Relaxed structures from a DFT study of Bi on Si's site next to N on Si's site in Si (Fd-3m)

They can include metastable forms, forms that only their symmetry keeps from distorting, and reference structures, such as a clean host or a free molecule. Many lattices were held, and may come from another functional. Learned potentials proposed many of the starting structures, and made any amorphous part.

A supercell with the defect (1 Bi, 1 N and 214 Si atoms), relaxed in r2SCAN:
216
Lattice="16.3327 0 0 0 0 16.3327 0 -16.3327 0" pbc="T T T"
Si 0.682 -15.651 0.683
Si 11.567 -15.655 0.679
Si 6.153 -15.647 0.71
Si 3.418 -12.914 0.711
Si 8.861 -12.927 0.692
Si 14.295 -12.935 0.677
Si 0.686 -10.179 0.71
Si 6.132 -10.201 0.689
Si 11.577 -10.208 0.681
Si 3.405 -7.471 0.692
Si 8.85 -7.482 0.679
Si 14.297 -7.47 0.652
Si 0.678 -4.766 0.679
Si 6.125 -4.755 0.681
Si 11.576 -4.756 0.656
Si 3.398 -2.038 0.677
Si 8.863 -2.036 0.652
Si 14.297 -2.036 0.667
Si 15.652 -14.293 2.044
Si 7.49 -11.569 2.046
Si 12.934 -11.577 2.041
Si 10.209 -8.85 2.038
Si 4.764 -8.842 2.046
Si 7.482 -6.124 2.038
Si 12.926 -6.13 2.019
Si 4.756 -3.398 2.042
Si 10.202 -3.406 2.019
Si 15.649 -3.402 2.035
Si 2.04 -0.681 2.044
Si 12.931 -0.683 2.034
Si 4.776 -14.29 2.063
Si 10.216 -14.297 2.05
Si 2.043 -11.556 2.063
Si 15.647 -8.831 2.056
Si 2.036 -6.117 2.05
Si 7.501 -0.686 2.056
Si 3.399 -15.654 3.41
Si 8.855 -15.655 3.412
Si 14.29 -15.659 3.402
Si 0.679 -12.934 3.41
Si 6.135 -12.927 3.419
Si 11.582 -12.938 3.414
Si 3.405 -10.197 3.419
Si 8.85 -10.21 3.407
Si 14.296 -10.236 3.419
Si 0.677 -7.477 3.412
Si 6.122 -7.483 3.407
Si 11.57 -7.493 3.396
Si 3.395 -4.751 3.414
Si 8.839 -4.763 3.396
Si 14.284 -4.776 3.382
Si 0.674 -2.043 3.402
Si 6.097 -2.036 3.419
Si 11.556 -2.048 3.382
Si 12.905 -3.428 4.727
Si 2.039 -14.294 4.767
Si 7.495 -14.297 4.773
Si 12.939 -14.305 4.779
Si 4.765 -11.567 4.772
Si 10.21 -11.578 4.766
Si 15.648 -11.615 4.806
Si 7.482 -8.851 4.764
Si 12.926 -8.868 4.757
Si 2.036 -8.838 4.773
Si 4.755 -6.122 4.766
Si 10.196 -6.137 4.751
Si 15.639 -6.125 4.763
Si 2.027 -3.394 4.779
Si 7.464 -3.406 4.757
Si 4.718 -0.685 4.806
Si 10.207 -0.693 4.763
Si 15.64 -0.692 4.765
Si 0.675 -15.658 6.124
Si 6.122 -15.655 6.124
Si 11.565 -15.664 6.122
Si 3.4 -12.932 6.127
Si 8.857 -12.938 6.139
Si 0.678 -10.211 6.124
Si 6.125 -10.208 6.134
Si 11.576 -10.232 6.133
Si 3.395 -7.475 6.139
Si 8.839 -7.493 6.126
Si 14.284 -7.507 6.113
Si 0.669 -4.768 6.122
Si 6.101 -4.757 6.133
Si 11.552 -4.781 6.109
Si 14.255 -2.077 6.083
Si 8.825 -2.049 6.113
Si 14.307 -13.015 6.206
Si 3.317 -2.026 6.206
Si 4.762 -14.299 7.48
Si 10.224 -14.305 7.495
Si 2.033 -11.57 7.48
Si 7.486 -11.577 7.49
Si 12.943 -11.6 7.499
Si 10.202 -8.869 7.482
Si 15.649 -8.854 7.486
Si 4.756 -8.847 7.49
Si 12.905 -6.162 7.461
Si 2.027 -6.108 7.495
Si 7.464 -6.131 7.482
Si 4.732 -3.39 7.499
Si 10.171 -3.428 7.461
Si 15.597 -3.433 7.456
Si 7.478 -0.684 7.486
Si 12.9 -0.736 7.456
Si 15.659 -14.436 7.604
Si 1.896 -0.674 7.604
Si 8.846 -15.659 8.846
Si 3.393 -15.645 8.848
Si 0.688 -12.939 8.847
Si 0.674 -7.487 8.846
Si 11.557 -7.507 8.841
Si 8.826 -4.776 8.841
Si 14.256 -4.806 8.813
Si 11.527 -2.077 8.813
Si 14.384 -16.031 8.939
Si 11.651 -13.016 8.865
Si 6.12 -12.935 8.851
Si 3.398 -10.213 8.851
Si 8.863 -10.236 8.853
Si 14.297 -10.223 8.853
Si 6.096 -7.47 8.853
Si 3.316 -4.682 8.865
Si 6.11 -2.036 8.853
Si 0.302 -1.949 8.939
N 15.171 -1.162 9.721
Si 13.051 -14.437 10.218
Si 7.488 -14.293 10.207
Si 2.178 -14.155 10.177
Si 10.252 -11.615 10.204
Si 15.66 -11.582 10.216
Si 4.799 -11.534 10.215
Si 12.931 -8.854 10.205
Si 2.04 -8.844 10.207
Si 7.501 -8.832 10.203
Si 4.717 -6.081 10.204
Si 10.208 -6.125 10.194
Si 15.64 -6.124 10.196
Si 7.479 -3.402 10.205
Si 12.901 -3.431 10.155
Si 1.895 -3.282 10.217
Si 4.75 -0.673 10.216
Si 10.209 -0.692 10.196
Si 14.387 -1.946 11.194
Bi 0.549 -15.784 11.452
Si 6.127 -15.651 11.571
Si 11.567 -15.657 11.563
Si 3.466 -12.867 11.609
Si 8.854 -12.934 11.568
Si 14.291 -12.938 11.581
Si 0.682 -10.206 11.571
Si 6.153 -10.18 11.574
Si 11.567 -10.21 11.567
Si 3.399 -7.479 11.568
Si 8.856 -7.477 11.565
Si 14.289 -7.487 11.563
Si 0.675 -4.766 11.563
Si 6.122 -4.766 11.567
Si 11.566 -4.766 11.557
Si 3.395 -2.042 11.58
Si 8.846 -2.043 11.563
Si 15.664 -3.282 12.782
Si 13.051 -0.669 12.782
Si 4.799 -14.273 12.947
Si 10.212 -14.293 12.928
Si 7.506 -11.557 12.931
Si 12.924 -11.569 12.922
Si 2.06 -11.534 12.947
Si 4.776 -8.827 12.931
Si 10.216 -8.838 12.923
Si 15.652 -8.844 12.928
Si 2.04 -6.121 12.928
Si 7.495 -6.117 12.923
Si 12.939 -6.109 12.915
Si 4.763 -3.409 12.922
Si 10.224 -3.394 12.915
Si 7.489 -0.681 12.928
Si 15.621 -14.149 13.074
Si 2.184 -0.712 13.073
Si 14.309 -4.682 14.205
Si 11.651 -2.024 14.205
Si 8.854 -15.654 14.288
Si 14.29 -15.644 14.284
Si 6.153 -12.915 14.307
Si 11.57 -12.932 14.29
Si 3.418 -10.18 14.307
Si 8.861 -10.198 14.295
Si 14.294 -10.212 14.287
Si 0.679 -7.479 14.288
Si 6.135 -7.472 14.295
Si 11.581 -7.476 14.283
Si 3.401 -4.763 14.29
Si 8.857 -4.751 14.283
Si 0.689 -2.043 14.285
Si 6.12 -2.038 14.287
Si 3.469 -15.61 14.359
Si 0.723 -12.863 14.36
Si 12.934 -8.846 15.644
Si 10.21 -6.122 15.643
Si 15.649 -6.08 15.605
Si 7.486 -3.398 15.644
Si 12.944 -3.389 15.62
Si 10.253 -0.684 15.605
Si 15.66 -0.672 15.639
Si 2.06 -14.272 15.689
Si 7.506 -14.29 15.664
Si 12.923 -14.299 15.652
Si 4.773 -11.56 15.662
Si 10.216 -11.567 15.654
Si 15.659 -11.532 15.689
Si 2.042 -8.826 15.664
Si 7.49 -8.842 15.652
Si 4.766 -6.117 15.654
Si 2.034 -3.41 15.652
Si 4.8 -0.673 15.688
